Relaxed structures: I4/mmm ZrH2(112) on Pnna SnWO4(010)

5 cells of ZrH2(112) on 3 of SnWO4(010), with [1-10] along [001]; the film is strained by +0.4% and +0.2% in the plane and −0.2% along its normal. The learned potential PET-MAD placed the film on the substrate, for up to three pairs of terminations. DFT then relaxed up to 6 Å on each side of the interface, with the rest of the substrate held and the rest of the film rigid, and the same atoms of each slab alone.

The interface (70 H, 96 O, 24 Sn, 24 W and 35 Zr atoms), relaxed in r2SCAN+rVV10:
249
Lattice="4.9797 0 0 0 16.6915 0 0 0 48" pbc="T T F"
Sn 3.763 3.904 7.018
Sn 3.763 9.468 7.018
Sn 3.763 15.032 7.018
O 4.376 2.086 7.867
O 0.465 4.723 7.915
O 4.376 7.65 7.867
O 0.465 10.286 7.915
O 4.376 13.214 7.867
O 0.465 15.85 7.915
O 2.319 0.748 8.999
O 2.748 3.66 8.956
O 2.319 6.312 8.999
O 2.748 9.224 8.956
O 2.319 11.876 8.999
O 2.748 14.788 8.956
W 3.699 1.724 9.532
W 3.699 7.288 9.532
W 3.699 12.851 9.532
W 1.234 4.558 9.574
W 1.234 10.122 9.574
W 1.234 15.685 9.574
O 4.814 0.427 10.11
O 0.26 3.182 10.141
O 4.814 5.991 10.11
O 0.26 8.746 10.141
O 4.814 11.555 10.11
O 0.26 14.31 10.141
O 2.979 2.248 11.202
O 2.979 7.812 11.202
O 2.979 13.376 11.202
O 1.988 5.019 11.265
O 1.988 10.583 11.265
O 1.988 16.147 11.265
Sn 1.387 1.391 12.433
Sn 3.593 4.173 12.433
Sn 1.387 6.955 12.433
Sn 3.593 9.737 12.433
Sn 1.387 12.519 12.433
Sn 3.593 15.3 12.433
O 2.982 0.553 13.649
O 1.998 3.335 13.649
O 2.982 6.117 13.649
O 1.998 8.899 13.649
O 2.982 11.68 13.649
O 1.998 14.462 13.649
O 0.001 2.081 14.792
O 4.978 4.863 14.792
O 0.001 7.645 14.792
O 4.978 10.427 14.792
O 0.001 13.209 14.792
O 4.978 15.991 14.792
W 3.735 0.893 15.35
W 1.245 3.675 15.35
W 3.735 6.457 15.35
W 1.245 9.239 15.35
W 3.735 12.021 15.35
W 1.245 14.803 15.35
O 2.489 2.081 15.907
O 2.491 4.863 15.907
O 2.489 7.645 15.907
O 2.491 10.427 15.907
O 2.489 13.209 15.907
O 2.491 15.991 15.907
O 4.487 0.553 17.05
O 0.492 3.335 17.05
O 4.487 6.117 17.05
O 0.492 8.899 17.05
O 4.487 11.68 17.05
O 0.492 14.462 17.05
Sn 1.103 1.391 18.266
Sn 3.877 4.173 18.266
Sn 1.103 6.955 18.266
Sn 3.877 9.737 18.266
Sn 1.103 12.519 18.266
Sn 3.877 15.3 18.266
O 4.487 2.229 19.483
O 0.492 5.011 19.483
O 4.487 7.793 19.483
O 0.492 10.575 19.483
O 4.487 13.357 19.483
O 0.492 16.139 19.483
O 2.489 0.701 20.626
O 2.491 3.482 20.626
O 2.489 6.264 20.626
O 2.491 9.046 20.626
O 2.489 11.828 20.626
O 2.491 14.61 20.626
W 3.735 1.888 21.183
W 1.245 4.67 21.183
W 3.735 7.452 21.183
W 1.245 10.234 21.183
W 3.735 13.016 21.183
W 1.245 15.798 21.183
O 0.001 0.701 21.741
O 4.978 3.482 21.741
O 0.001 6.264 21.741
O 4.978 9.046 21.741
O 0.001 11.828 21.741
O 4.978 14.61 21.741
O 2.982 2.229 22.883
O 1.998 5.011 22.883
O 2.982 7.793 22.883
O 1.998 10.575 22.883
O 2.982 13.357 22.883
O 1.998 16.139 22.883
Sn 1.387 1.391 24.1
Sn 3.593 4.173 24.1
Sn 1.387 6.955 24.1
Sn 3.593 9.737 24.1
Sn 1.387 12.519 24.1
Sn 3.593 15.3 24.1
O 3.015 0.616 25.326
O 1.988 8.943 25.272
O 2.987 11.698 25.275
O 2.015 14.475 25.323
O 3.013 6.126 25.37
O 2.063 3.352 25.471
O 4.966 13.232 26.53
O 0.044 16.034 26.548
O 4.976 2.138 26.644
O 4.947 7.727 26.562
O 0.054 10.505 26.588
O 0.147 4.947 26.669
W 3.763 11.876 26.929
W 3.856 0.739 26.965
W 3.82 6.271 27.043
W 1.249 9.112 26.974
W 1.261 14.584 27.065
W 1.354 3.575 27.186
O 2.435 7.624 27.581
O 2.502 10.428 27.598
O 2.466 13.166 27.618
O 2.485 16.007 27.655
O 2.465 1.951 27.805
O 2.606 4.857 27.753
O 0.456 14.426 28.787
O 4.595 0.573 28.889
O 0.484 3.443 28.922
O 4.508 6.455 28.923
O 0.587 9.06 28.875
O 4.144 11.808 28.953
Sn 1.685 0.525 29.247
Sn 1.503 7.119 29.428
Sn 2.04 11.754 29.47
Zr 4.644 13.514 30.426
Zr 4.639 10.14 30.472
Zr 4.479 3.496 30.63
H 2.993 4.98 30.845
H 3.156 15.042 30.795
H 3.098 1.963 30.919
H 3.112 8.633 30.854
Zr 4.109 0.157 30.983
H 0.449 1.773 31.007
H 0.413 5.225 31.006
Zr 3.981 6.769 31.039
H 0.48 15.292 31.003
H 0.355 8.363 31.122
H 3.402 11.814 31.148
H 0.353 11.828 31.27
Zr 1.777 1.839 32.522
H 0.506 3.47 32.483
H 3.057 3.48 32.539
Zr 1.749 5.12 32.511
H 0.541 10.191 32.485
Zr 1.911 11.842 32.529
H 0.575 13.478 32.468
H 3.127 13.495 32.52
Zr 1.817 15.13 32.487
H 0.537 0.135 32.567
H 0.494 6.812 32.586
Zr 1.758 8.548 32.563
H 3.098 10.15 32.553
H 2.987 0.139 32.651
H 2.919 6.819 32.721
H 0.574 1.77 34.223
H 3.057 1.777 34.207
Zr 4.306 3.455 34.217
H 0.562 5.115 34.231
H 3.042 5.102 34.208
H 0.562 8.438 34.235
H 3.064 8.47 34.219
Zr 4.33 10.14 34.209
H 0.591 11.799 34.181
H 3.119 11.803 34.205
Zr 4.347 13.484 34.2
H 0.601 15.144 34.198
H 3.065 15.121 34.204
Zr 4.303 0.115 34.259
Zr 4.283 6.789 34.266
H 0.593 0.032 35.886
H 3.077 0.033 35.887
Zr 1.835 1.701 35.886
H 0.593 3.37 35.886
H 3.077 3.371 35.887
Zr 1.835 5.04 35.886
H 0.593 6.709 35.886
H 3.077 6.709 35.887
Zr 1.835 8.378 35.886
H 0.593 10.047 35.886
H 3.077 10.048 35.887
Zr 1.835 11.716 35.886
H 0.593 13.385 35.886
H 3.077 13.386 35.887
Zr 1.835 15.054 35.886
H 0.614 1.593 37.535
H 3.062 1.593 37.532
Zr 4.327 3.258 37.507
H 0.614 4.932 37.535
H 3.062 4.931 37.532
Zr 4.327 6.596 37.507
H 0.614 8.27 37.535
H 3.062 8.269 37.532
Zr 4.327 9.934 37.507
H 0.614 11.608 37.535
H 3.062 11.608 37.532
Zr 4.327 13.272 37.507
H 0.614 14.947 37.535
H 3.062 14.946 37.532
Zr 4.327 16.611 37.507
H 0.661 3.175 39.119
H 3.026 3.175 39.126
H 0.661 6.514 39.119
H 3.026 6.513 39.126
H 0.661 9.852 39.119
H 3.026 9.851 39.126
H 0.661 13.19 39.119
H 3.026 13.19 39.126
H 0.661 16.529 39.119
H 3.026 16.528 39.126
Zr 1.842 1.507 39.267
Zr 1.842 4.845 39.267
Zr 1.842 8.184 39.267
Zr 1.842 11.522 39.267
Zr 1.842 14.86 39.267
Zr 4.337 3.136 40.542
Zr 4.337 6.474 40.542
Zr 4.337 9.812 40.542
Zr 4.337 13.151 40.542
Zr 4.337 16.489 40.542
H 0.54 1.471 40.958
H 3.155 1.467 40.952
H 0.54 4.809 40.958
H 3.155 4.806 40.952
H 0.54 8.147 40.958
H 3.155 8.144 40.952
H 0.54 11.486 40.958
H 3.155 11.482 40.952
H 0.54 14.824 40.958
H 3.155 14.82 40.952

The strained slab of I4/mmm ZrH2(112) alone (70 H and 35 Zr atoms), relaxed in r2SCAN+rVV10:
105
Lattice="4.9797 0 0 0 16.6915 0 0 0 24" pbc="T T F"
H 0.535 2.024 6.964
H 3.143 2.024 6.964
H 0.535 5.362 6.964
H 3.143 5.362 6.964
H 0.535 8.7 6.964
H 3.143 8.7 6.964
H 0.535 12.039 6.964
H 3.143 12.039 6.964
H 0.535 15.377 6.964
H 3.142 15.377 6.964
Zr 4.329 0.364 7.285
Zr 4.329 3.702 7.285
Zr 4.329 7.04 7.285
Zr 4.328 10.379 7.286
Zr 4.328 13.717 7.285
Zr 1.838 1.98 8.6
Zr 1.838 5.318 8.6
Zr 1.838 8.656 8.6
Zr 1.838 11.995 8.6
Zr 1.838 15.333 8.6
H 0.647 0.311 8.746
H 3.029 0.311 8.745
H 0.647 3.649 8.746
H 3.029 3.649 8.745
H 0.647 6.987 8.746
H 3.029 6.987 8.745
H 0.647 10.325 8.746
H 3.029 10.326 8.745
H 0.647 13.664 8.746
H 3.029 13.664 8.745
H 0.622 1.907 10.34
H 3.054 1.907 10.34
H 0.622 5.245 10.34
H 3.054 5.245 10.34
H 0.622 8.584 10.34
H 3.054 8.584 10.34
H 0.622 11.922 10.34
H 3.054 11.922 10.34
H 0.622 15.26 10.34
H 3.054 15.26 10.34
Zr 4.327 0.237 10.376
Zr 4.327 3.575 10.376
Zr 4.327 6.914 10.376
Zr 4.327 10.252 10.376
Zr 4.327 13.59 10.376
H 0.595 0.161 12.005
H 3.08 0.161 12.006
Zr 1.837 1.83 12.005
H 0.595 3.499 12.005
H 3.08 3.5 12.006
Zr 1.837 5.168 12.005
H 0.595 6.837 12.005
H 3.08 6.838 12.006
Zr 1.837 8.506 12.005
H 0.595 10.176 12.005
H 3.08 10.176 12.006
Zr 1.837 11.845 12.005
H 0.595 13.514 12.005
H 3.08 13.515 12.006
Zr 1.837 15.183 12.005
Zr 4.33 0.048 13.627
Zr 4.33 3.386 13.627
Zr 4.33 6.724 13.627
Zr 4.33 10.063 13.627
Zr 4.33 13.401 13.627
H 0.617 1.722 13.654
H 3.064 1.721 13.651
H 0.617 5.06 13.654
H 3.064 5.06 13.651
H 0.617 8.399 13.654
H 3.064 8.398 13.651
H 0.617 11.737 13.654
H 3.064 11.736 13.651
H 0.617 15.075 13.654
H 3.064 15.075 13.651
H 0.664 3.304 15.238
H 3.029 3.303 15.245
H 0.664 6.642 15.238
H 3.029 6.641 15.245
H 0.664 9.981 15.238
H 3.029 9.98 15.245
H 0.664 13.319 15.238
H 3.029 13.318 15.245
H 0.664 16.657 15.238
H 3.029 16.656 15.245
Zr 1.845 1.636 15.386
Zr 1.845 4.974 15.386
Zr 1.845 8.312 15.386
Zr 1.845 11.65 15.386
Zr 1.845 14.989 15.386
Zr 4.339 3.264 16.661
Zr 4.339 6.603 16.661
Zr 4.339 9.941 16.661
Zr 4.339 13.279 16.661
Zr 4.339 16.618 16.661
H 0.543 1.599 17.077
H 3.157 1.596 17.071
H 0.543 4.937 17.077
H 3.157 4.934 17.071
H 0.543 8.276 17.077
H 3.157 8.272 17.071
H 0.543 11.614 17.077
H 3.157 11.611 17.071
H 3.157 14.949 17.071
H 0.543 14.952 17.077
